Relaxed surfaces of VTi2O5 (Cmcm)

Miller indices refer to the conventional cell with roughly a = 3.8 Å, b = 9.8 Å, c = 10.1 Å. A slab's termination, or an adsorbate's site, needn't be the most stable one. Unless it was free, the lattice is the bulk crystal's, which may come from another functional.

A (021) slab (60 O, 24 Ti and 12 V atoms), relaxed in r2SCAN:
96
Lattice="3.775 0 0 0 22.2031 0 0 0 28.0123" pbc="T T F"
O 1.888 3.643 7.461
O 0 14.745 7.461
V 1.888 5.483 8.224
O 1.888 7.515 8.216
V 0 16.584 8.224
O 0 18.616 8.216
O 0 9.753 8.677
O 1.888 20.855 8.677
O 0 5.8 8.817
Ti 0 7.876 8.771
O 1.888 16.901 8.817
Ti 1.888 18.977 8.771
Ti 1.888 2.713 8.928
Ti 0 13.814 8.928
O 0 2.539 9.364
O 1.888 13.641 9.364
O 1.888 4.386 9.968
O 0 15.488 9.968
Ti 0 4.498 10.445
Ti 0 10.188 10.423
Ti 1.888 15.6 10.445
Ti 1.888 21.29 10.423
O 1.888 1.087 10.501
O 0 8.14 10.541
O 0 12.188 10.501
O 1.888 19.241 10.541
O 1.888 10.383 10.925
O 0 21.484 10.925
V 0 1.412 11.192
V 1.888 12.513 11.192
O 0 5.732 11.778
O 1.888 16.833 11.778
O 0 3.247 11.942
O 1.888 14.349 11.942
V 0 7.581 12.425
V 1.888 18.682 12.426
O 0 9.723 12.623
O 1.888 20.824 12.623
O 0 0.841 13.099
O 1.888 7.903 13.093
Ti 1.888 9.983 13.078
O 1.888 11.943 13.099
O 0 19.005 13.093
Ti 0 21.084 13.078
Ti 0 4.47 13.325
Ti 1.888 15.572 13.325
O 1.888 4.677 13.753
O 0 15.779 13.753
O 0 6.425 14.259
O 1.888 17.526 14.259
Ti 1.888 6.631 14.687
Ti 0 17.733 14.687
Ti 0 1.119 14.934
O 0 3.198 14.919
O 1.888 10.26 14.913
Ti 1.888 12.22 14.934
O 1.888 14.3 14.919
O 0 21.362 14.913
O 1.888 1.379 15.39
O 0 12.48 15.39
V 1.888 3.521 15.587
V 0 14.622 15.587
O 1.888 7.854 16.07
O 0 18.956 16.07
O 1.888 5.37 16.234
O 0 16.471 16.234
V 1.888 9.69 16.82
V 0 20.791 16.82
O 0 0.719 17.087
O 1.888 11.82 17.087
O 1.888 2.962 17.471
O 0 10.015 17.512
O 0 14.063 17.471
O 1.888 21.117 17.512
Ti 1.888 0.913 17.589
Ti 1.888 6.603 17.567
Ti 0 12.015 17.589
Ti 0 17.705 17.567
O 0 6.716 18.045
O 1.888 17.817 18.045
O 1.888 8.563 18.648
O 0 19.664 18.648
Ti 0 8.389 19.084
Ti 1.888 19.491 19.084
Ti 1.888 3.226 19.242
O 1.888 5.302 19.195
Ti 0 14.327 19.242
O 0 16.403 19.195
O 1.888 1.349 19.335
O 0 12.45 19.335
O 0 3.587 19.797
V 0 5.619 19.789
O 1.888 14.688 19.797
V 1.888 16.72 19.789
O 0 7.458 20.552
O 1.888 18.56 20.552

A (132) slab (100 O, 40 Ti and 20 V atoms), relaxed in r2SCAN:
160
Lattice="12.5131 0 0 5.6799 13.2756 0 0 0 28.0835" pbc="T T F"
O 10.788 4.508 7.587
Ti 13.225 12.052 7.88
O 6.247 0.065 8.074
O 13.4 6.98 8.18
Ti 11.84 5.91 8.266
O 13.049 10.31 8.386
O 11.957 1.971 8.587
V 10.377 0.578 8.703
O 14.889 12.232 8.686
O 10.748 7.337 8.753
O 9.306 2.141 9.047
Ti 10.819 3.383 9.016
V 12.317 8.563 8.986
O 15.775 9.042 8.985
O 12.127 4.798 9.634
Ti 14.79 7.409 9.566
Ti 14.708 10.438 9.631
Ti 5.644 0.556 9.743
O 17.386 13.064 9.83
O 8.254 6.525 9.939
O 4.469 1.881 10.112
Ti 12.909 1.408 10.231
Ti 9.577 7.807 10.272
O 1.887 2.607 10.373
O 11.086 9.239 10.446
O 14.432 5.79 10.534
O 13.73 8.672 10.461
V 4.675 9.083 10.633
O 10.86 12.306 10.638
V 8.317 2.446 10.692
O 9.771 4.038 10.659
O 6.189 10.563 10.653
O 7.147 0.884 10.807
O 3.845 7.301 10.804
O 8.536 9.266 10.878
V 13.364 4.214 11.023
O 11.903 2.59 11.121
O 16.123 10.744 11.09
O 4.417 4.445 11.178
V 9.918 10.669 11.2
O 13.534 11.156 11.166
O 7.274 3.934 11.259
Ti 8.534 5.383 11.306
Ti 5.233 11.976 11.294
Ti 3.54 2.738 11.439
O 0.918 0.117 11.509
O 10.006 6.787 11.663
Ti 3.379 5.835 11.833
Ti 12.536 9.405 11.814
Ti 12.403 12.552 11.901
O 5.854 8.528 12.134
O 9.317 1.882 12.185
Ti 7.298 9.909 12.228
Ti 10.709 3.333 12.449
O 2.284 4.091 12.523
O 3.116 1.221 12.633
O 12.206 4.731 12.609
V 5.973 4.404 12.691
O 11.377 10.742 12.663
V 15.035 11.091 12.739
O 8.713 11.296 12.663
O 7.41 6.043 12.765
O 12.164 7.87 12.779
O 16.521 12.691 12.773
O 4.974 2.783 12.978
O 6.213 11.347 13.073
V 7.672 12.945 13.08
O 9.605 4.734 13.165
V 11.079 6.307 13.225
O 14.003 9.503 13.193
O 4.841 5.993 13.274
O 14.738 6.581 13.319
O 13.954 12.661 13.394
O 11.34 13.215 13.396
Ti 6.345 7.469 13.523
Ti 9.734 0.78 13.613
O 7.744 8.795 13.708
O 11.087 2.209 13.869
Ti 13.721 4.801 13.948
Ti 4.463 1.356 13.955
Ti 13.569 7.98 14.137
Ti 10.314 11.423 14.129
O 16.203 10.571 14.214
O 7.032 3.985 14.376
Ti 17.556 12.001 14.471
Ti 8.432 5.31 14.561
O 0.823 0.119 14.69
O 9.117 12.84 14.688
O 12.551 6.199 14.765
O 9.936 6.787 14.811
O 13.287 3.278 14.892
V 3.698 6.473 14.859
O 5.172 8.046 14.919
O 8.564 1.433 15.01
V 12.784 13.111 15.004
O 9.802 9.997 15.106
O 10.769 0.089 15.311
V 12.255 1.69 15.345
O 2.613 4.909 15.305
O 7.367 6.737 15.318
O 6.063 1.484 15.421
O 3.4 2.038 15.421
V 8.804 8.376 15.392
O 15.085 8.049 15.475
O 11.66 11.559 15.451
O 12.493 8.69 15.561
Ti 4.068 9.447 15.635
Ti 7.478 2.871 15.856
O 5.459 10.898 15.899
O 8.923 4.252 15.95
Ti 2.374 0.228 16.182
Ti 2.241 3.375 16.269
Ti 11.398 6.946 16.252
O 4.771 5.994 16.421
Ti 11.237 10.043 16.645
O 13.859 12.664 16.575
Ti 9.544 0.804 16.79
Ti 6.243 7.397 16.778
O 7.503 8.846 16.825
O 1.243 1.624 16.918
V 4.859 2.112 16.884
O 10.359 8.335 16.906
O 11.167 2.036 16.994
O 15.387 10.19 16.962
V 13.927 8.566 17.061
O 6.241 3.514 17.207
O 10.931 5.48 17.282
O 7.63 11.897 17.277
O 3.917 0.474 17.446
O 8.588 2.216 17.431
O 5.006 8.743 17.425
V 6.46 10.334 17.391
V 10.102 3.697 17.451
O 12.859 6.989 17.55
O 3.69 3.541 17.639
O 13.56 4.108 17.624
O 12.889 10.174 17.712
Ti 5.199 4.973 17.813
Ti 14.381 11.372 17.853
O 10.308 10.9 17.973
O 6.522 6.256 18.145
Ti 9.132 12.225 18.341
O 15.584 12.992 18.254
Ti 12.582 2.342 18.453
Ti 12.5 5.371 18.518
O 15.163 7.982 18.451
O 5.471 10.639 19.037
O 11.515 3.737 19.099
V 2.46 4.217 19.099
Ti 16.471 9.397 19.068
O 4.029 5.444 19.331
O 12.401 0.548 19.398
V 16.914 12.202 19.38
O 15.333 10.808 19.496
O 1.728 2.47 19.699
Ti 15.45 6.87 19.819
O 13.889 5.8 19.904
O 8.53 12.716 20.01
Ti 1.552 0.728 20.204
O 3.989 8.273 20.497

A (010) slab (40 O, 16 Ti and 8 V atoms), relaxed in r2SCAN:
64
Lattice="3.775 0 0 0 9.9787 0 0 0 35.2441" pbc="T T F"
V 0 7.484 7.832
O 1.888 7.484 8.19
O 0 5.662 8.49
O 0 9.306 8.49
Ti 1.888 5.591 9.119
Ti 1.888 9.377 9.119
O 1.888 1.086 9.852
O 1.888 3.903 9.852
O 1.888 6.156 10.82
O 1.888 8.812 10.82
Ti 1.888 0.689 11.608
Ti 1.888 4.3 11.608
O 0 0.683 12.136
O 0 4.306 12.136
V 1.888 7.484 12.263
O 1.888 2.495 12.559
O 0 7.484 13.002
V 0 2.495 13.304
O 1.888 5.643 13.371
O 1.888 9.325 13.371
Ti 0 5.615 13.875
Ti 0 9.353 13.875
O 0 1.156 14.741
O 0 3.833 14.741
O 0 6.133 15.64
O 0 8.835 15.64
Ti 0 0.642 16.505
Ti 0 4.347 16.505
O 1.888 0.672 17.019
O 1.888 4.317 17.019
V 0 7.484 17.069
O 0 2.495 17.421
O 1.888 7.484 17.825
V 1.888 2.495 18.176
O 0 5.661 18.227
O 0 9.307 18.227
Ti 1.888 5.632 18.741
Ti 1.888 9.336 18.741
O 1.888 1.143 19.605
O 1.888 3.846 19.605
O 1.888 6.145 20.505
O 1.888 8.823 20.505
Ti 1.888 0.626 21.371
Ti 1.888 4.364 21.371
O 0 0.654 21.874
O 0 4.336 21.874
V 1.888 7.484 21.942
O 1.888 2.495 22.244
O 0 7.484 22.686
V 0 2.495 22.982
O 1.888 5.672 23.11
O 1.888 9.296 23.11
Ti 0 5.678 23.638
Ti 0 9.29 23.638
O 0 1.167 24.426
O 0 3.823 24.426
O 0 6.076 25.393
O 0 8.892 25.393
Ti 0 0.602 26.126
Ti 0 4.388 26.126
O 1.888 0.672 26.755
O 1.888 4.317 26.755
O 0 2.495 27.05
V 1.888 2.495 27.414

A (131) slab (100 O, 40 Ti and 20 V atoms), relaxed in r2SCAN:
160
Lattice="10.6689 0 0 -4.0072 14.3832 0 0 0 26.5259" pbc="T T F"
O 1.693 6.453 7.429
O -0.31 13.645 7.429
O 4.323 2.588 7.468
O 2.319 9.78 7.468
O 6.589 0.782 7.716
O 9.251 4.572 7.657
O 4.585 7.974 7.716
O 7.247 11.764 7.657
Ti 0.018 5.747 7.945
Ti -1.986 12.939 7.945
V 3.15 1.124 8.277
V 1.146 8.316 8.277
O 1.396 0.161 8.525
Ti 5.677 2.271 8.495
Ti 3.383 6.636 8.454
O -0.608 7.352 8.525
Ti 3.673 9.463 8.495
Ti 1.379 13.827 8.454
O 9.988 1.908 8.592
O 7.984 9.1 8.592
V 8.243 0.749 9.001
V 6.24 7.941 9.001
Ti 9.375 3.527 9.16
Ti 7.372 10.719 9.16
O 0.362 4.695 9.345
O -1.641 11.886 9.345
O 7.599 2.63 9.411
O 5.595 9.822 9.411
O 4.732 0.913 9.557
O 5.161 6.376 9.566
O 2.728 8.105 9.557
O 3.157 13.567 9.566
O 2.981 5.195 9.719
O 0.978 12.386 9.719
O 2.311 2.193 9.896
O 0.308 9.384 9.896
Ti 0.536 1.127 10.024
O 5.25 3.476 10.043
Ti -1.468 8.319 10.024
O 3.246 10.668 10.043
O 9.577 0.017 10.276
O 7.573 7.208 10.276
V 1.703 3.991 10.548
V -0.301 11.183 10.548
Ti 4.602 5.164 10.758
Ti 2.599 12.355 10.758
O -0.015 2.72 10.937
O 8.704 4.478 10.855
O -2.019 9.911 10.937
O 6.7 11.669 10.855
Ti 4.001 2.059 11.003
Ti 1.998 9.25 11.003
V 7.005 3.226 11.254
V 5.001 10.418 11.254
O 1.057 -0.001 11.459
O -0.946 7.191 11.459
Ti 8.099 6.148 11.669
Ti 6.096 13.339 11.669
O 3.349 3.669 11.83
O 1.345 10.86 11.83
O 6.361 4.997 11.892
O 4.357 12.188 11.892
O 5.766 1.906 12.016
O 3.763 9.098 12.016
O 3.585 0.704 12.173
O 1.582 7.896 12.173
O 0.998 4.755 12.252
O 3.965 6.135 12.336
O -1.006 11.947 12.252
O 1.962 13.327 12.336
Ti -0.755 3.664 12.442
Ti -2.758 10.856 12.442
O 8.277 2.589 12.623
O 6.273 9.781 12.623
V 0.305 6.585 12.881
V -1.698 13.777 12.881
Ti 5.281 0.57 13.147
Ti 3.278 7.762 13.147
O 7.374 7.075 13.234
O 5.371 14.267 13.234
O -1.381 5.317 13.292
O -3.384 12.509 13.292
Ti 2.716 4.63 13.379
Ti 0.712 11.822 13.379
V 5.689 5.807 13.645
V 3.685 12.998 13.645
O -0.279 2.611 13.903
O -2.283 9.803 13.903
Ti 8.752 1.536 14.084
Ti 6.749 8.728 14.084
O 2.028 6.257 14.19
O 0.025 13.449 14.19
O 6.999 0.445 14.274
O 4.996 7.637 14.274
O 4.412 4.496 14.353
O 2.409 11.688 14.353
O 2.231 3.294 14.51
O 0.228 10.486 14.51
O 1.637 0.204 14.634
O -0.367 7.395 14.634
O 4.649 1.532 14.696
O 2.645 8.724 14.696
Ti 8.564 6.244 14.857
Ti 6.56 13.436 14.857
O 6.94 5.201 15.067
O 4.937 12.393 15.067
V 0.993 1.974 15.272
V -1.011 9.166 15.272
Ti 3.996 3.142 15.523
Ti 1.992 10.333 15.523
O 8.013 2.481 15.588
O 6.009 9.672 15.588
O 9.963 0.723 15.671
O 7.959 7.914 15.671
Ti 3.395 0.037 15.768
Ti 1.392 7.228 15.768
V 6.294 1.209 15.978
V 4.291 8.401 15.978
O 9.09 5.184 16.249
O 7.086 12.375 16.249
O 2.748 1.724 16.483
Ti 7.462 4.073 16.502
O 0.744 8.916 16.483
Ti 5.458 11.265 16.502
O 5.686 3.008 16.63
O 3.683 10.199 16.63
O 5.016 0.006 16.807
O 3.013 7.197 16.807
O 3.266 4.287 16.969
O 0.833 6.016 16.96
O 1.262 11.479 16.969
O -1.17 13.208 16.96
O 0.399 2.57 17.115
O -1.605 9.762 17.115
O 7.635 0.506 17.181
O 5.631 7.697 17.181
Ti 9.291 1.673 17.366
Ti 7.288 8.865 17.366
V -0.246 4.451 17.524
V -2.249 11.643 17.524
O 8.678 3.292 17.934
O 6.675 10.484 17.934
Ti 2.321 2.929 18.031
O 6.601 5.04 18.001
Ti 0.317 10.121 18.031
O 4.598 12.231 18.001
Ti 2.611 5.756 18.072
Ti 0.608 12.948 18.072
V 4.848 4.076 18.249
V 2.844 11.268 18.249
Ti 5.976 6.645 18.58
Ti 3.973 13.836 18.58
O 1.409 4.418 18.81
O -0.595 11.61 18.81
O 9.416 0.628 18.869
O 7.412 7.82 18.869
O 3.674 2.612 19.058
O 4.301 5.939 19.097
O 1.671 9.804 19.058
O 2.297 13.131 19.097

A (120) slab (80 O, 32 Ti and 16 V atoms), relaxed in r2SCAN:
128
Lattice="9.9787 0 0 0 12.3159 0 0 0 27.8607" pbc="T T F"
O 2.495 10.88 7.318
O 5.908 9.724 8.14
O 9.06 9.724 8.14
Ti 0.798 10.457 8.15
Ti 4.192 10.457 8.15
O 5.558 6.869 8.441
O 9.41 6.869 8.441
V 2.495 0.239 8.644
O 2.495 6.156 8.875
V 7.484 6.099 9.118
O 0.698 12.016 9.118
O 4.292 12.016 9.118
O 1.192 9.12 9.26
O 3.798 9.12 9.26
Ti 5.676 8.452 9.412
Ti 9.292 8.452 9.412
Ti 0.689 5.753 9.47
Ti 4.301 5.753 9.47
O 6.121 4.844 9.787
O 8.847 4.844 9.787
O 5.664 1.957 9.942
O 9.304 1.957 9.942
V 2.495 7.892 10.075
O 7.484 7.878 10.069
O 2.495 1.367 10.335
O 1.135 4.202 10.444
O 3.854 4.202 10.444
V 7.484 1.175 10.659
O 0.661 7.063 10.745
O 4.328 7.063 10.745
Ti 0.611 0.721 10.828
Ti 4.379 0.721 10.828
Ti 5.619 3.518 10.938
Ti 9.349 3.518 10.938
O 5.654 9.29 11.307
O 9.314 9.29 11.307
V 2.495 3.134 11.373
O 6.165 12.25 11.42
O 8.803 12.25 11.42
O 7.484 2.948 11.589
O 2.495 8.7 11.96
O 1.133 11.574 11.954
O 3.857 11.574 11.954
O 0.691 2.224 12.101
O 4.299 2.224 12.101
V 7.484 8.436 12.063
Ti 0.642 8.016 12.445
Ti 4.347 8.016 12.445
Ti 5.604 10.885 12.452
Ti 9.364 10.885 12.452
O 5.648 4.348 12.799
O 9.32 4.348 12.799
V 2.495 10.509 12.868
O 6.149 7.295 12.95
O 8.819 7.295 12.95
O 7.484 10.17 13.068
O 2.495 3.717 13.323
V 7.484 3.447 13.519
O 1.149 6.602 13.528
O 3.84 6.602 13.528
O 0.663 9.565 13.599
O 4.327 9.565 13.599
Ti 0.631 2.992 13.869
Ti 4.358 2.992 13.869
Ti 5.621 5.893 13.993
Ti 9.347 5.893 13.993
O 6.138 2.284 14.334
O 8.83 2.284 14.334
V 2.495 5.439 14.343
O 5.652 11.636 14.263
O 9.316 11.636 14.263
O 7.484 5.169 14.539
O 2.495 11.031 14.794
O 1.16 1.59 14.912
O 3.83 1.59 14.912
V 7.484 10.692 14.994
O 0.658 4.537 15.063
O 4.331 4.537 15.063
Ti 5.631 0.87 15.417
Ti 9.337 0.87 15.417
Ti 0.615 10.316 15.41
Ti 4.374 10.316 15.41
V 2.495 0.45 15.799
O 5.68 6.661 15.761
O 9.288 6.661 15.761
O 7.484 0.185 15.902
O 6.122 9.628 15.909
O 8.846 9.628 15.909
O 2.495 5.937 16.272
O 1.176 8.951 16.442
O 3.814 8.951 16.442
V 7.484 5.752 16.488
O 0.665 11.912 16.555
O 4.325 11.912 16.555
Ti 0.63 5.367 16.924
Ti 4.359 5.367 16.924
Ti 5.6 8.165 17.035
Ti 9.368 8.165 17.035
O 5.651 1.823 17.117
O 9.318 1.823 17.117
V 2.495 7.711 17.203
O 6.125 4.683 17.417
O 8.843 4.683 17.417
O 7.484 7.518 17.527
O 2.495 1.008 17.792
V 7.484 0.993 17.787
O 0.674 6.928 17.92
O 4.315 6.928 17.92
O 1.132 4.041 18.075
O 3.858 4.041 18.075
Ti 5.678 3.132 18.392
Ti 9.29 3.132 18.392
Ti 0.687 0.433 18.45
Ti 4.302 0.433 18.45
O 6.181 12.081 18.602
O 8.787 12.081 18.602
V 2.495 2.787 18.744
O 5.687 9.186 18.745
O 9.282 9.186 18.745
O 7.484 2.729 18.987
V 7.484 8.648 19.218
O 0.569 2.017 19.421
O 4.421 2.017 19.421
Ti 5.787 10.744 19.713
Ti 9.181 10.744 19.713
O 0.919 11.478 19.722
O 4.07 11.478 19.722
O 7.484 10.322 20.544

A (120) slab (80 O, 32 Ti and 16 V atoms, net moment 3 μB), relaxed in r2SCAN:
128
Lattice="9.9787 0 0 0 12.3159 0 0 0 27.3766" pbc="T T F"
O 5.598 2.175 7.513
O 9.37 2.175 7.513
O 2.495 1.585 7.938
O 0.999 4.497 7.996
O 3.99 4.497 7.996
V 7.484 1.512 8.242
Ti 0.695 1.032 8.446
Ti 4.295 1.032 8.446
Ti 5.399 3.678 8.624
Ti 9.569 3.678 8.624
V 2.495 3.48 8.796
O 6.157 0.168 8.864
O 8.811 0.168 8.864
O 7.484 3.448 8.936
O 5.583 9.562 8.968
O 9.385 9.562 8.968
O 2.495 8.89 9.349
O 1.139 11.827 9.488
O 3.85 11.827 9.488
V 7.484 8.818 9.638
O 0.718 2.501 9.682
O 4.271 2.501 9.682
Ti 0.7 8.467 9.938
Ti 4.29 8.467 9.938
Ti 5.623 11.174 9.96
Ti 9.345 11.174 9.96
O 6.145 7.539 10.309
O 8.823 7.539 10.309
O 5.617 4.629 10.362
O 9.351 4.629 10.362
V 2.495 10.717 10.393
O 7.484 10.563 10.621
O 2.495 4.039 10.766
O 1.124 6.896 10.92
O 3.865 6.896 10.92
V 7.484 3.762 10.972
O 0.727 9.796 11.197
O 4.262 9.796 11.197
Ti 5.605 6.254 11.436
Ti 9.363 6.254 11.436
Ti 0.683 3.365 11.484
Ti 4.307 3.365 11.484
O 5.608 11.969 11.819
O 9.36 11.969 11.819
O 6.137 2.618 11.872
O 8.831 2.618 11.872
V 2.495 5.817 11.853
O 7.484 5.49 11.988
O 2.495 11.424 12.364
O 1.152 1.951 12.543
O 3.837 1.951 12.543
V 7.484 11.079 12.544
O 0.724 4.887 12.628
O 4.265 4.887 12.628
Ti 0.681 10.706 12.92
Ti 4.309 10.706 12.92
Ti 5.638 1.243 12.983
Ti 9.33 1.243 12.983
O 5.648 7.018 13.228
O 9.32 7.018 13.228
O 6.141 9.965 13.382
O 8.827 9.965 13.382
O 7.484 0.492 13.513
V 2.495 0.842 13.457
V 7.484 6.1 13.919
O 2.495 6.45 13.864
O 1.152 9.293 13.994
O 3.838 9.293 13.994
O 0.659 12.24 14.148
O 4.331 12.24 14.148
Ti 0.648 5.7 14.394
Ti 4.341 5.7 14.394
Ti 5.67 8.553 14.457
Ti 9.298 8.553 14.457
O 5.714 2.055 14.749
O 9.254 2.055 14.749
O 6.142 4.991 14.833
O 8.826 4.991 14.833
V 2.495 8.179 14.832
O 7.484 7.835 15.012
O 2.495 1.452 15.388
V 7.484 1.126 15.523
O 1.147 4.325 15.505
O 3.842 4.325 15.505
O 0.618 7.29 15.558
O 4.371 7.29 15.558
Ti 0.616 0.689 15.94
Ti 4.374 0.689 15.94
Ti 5.672 3.578 15.892
Ti 9.296 3.578 15.892
O 5.717 9.463 16.18
O 9.251 9.463 16.18
V 2.495 3.181 16.405
O 6.113 0.046 16.457
O 8.855 0.046 16.457
O 7.484 2.903 16.611
O 2.495 8.695 16.755
O 0.627 2.313 17.014
O 4.362 2.313 17.014
V 7.484 8.541 16.984
O 1.156 11.719 17.068
O 3.834 11.719 17.068
Ti 0.634 8.085 17.417
Ti 4.356 8.085 17.417
Ti 5.689 10.792 17.438
Ti 9.279 10.792 17.438
O 5.707 4.442 17.695
O 9.261 4.442 17.695
V 2.495 10.441 17.739
O 6.129 7.431 17.888
O 8.84 7.431 17.888
O 7.484 10.368 18.027
O 2.495 3.495 18.441
O 0.594 9.696 18.408
O 4.396 9.696 18.408
O 1.168 6.774 18.512
O 3.821 6.774 18.512
V 7.484 3.462 18.581
Ti 0.41 3.264 18.752
Ti 4.58 3.264 18.752
Ti 5.684 5.91 18.931
Ti 9.284 5.91 18.931
V 2.495 5.431 19.135
O 5.988 2.445 19.381
O 8.98 2.445 19.381
O 7.484 5.358 19.439
O 0.608 4.768 19.863
O 4.381 4.768 19.863
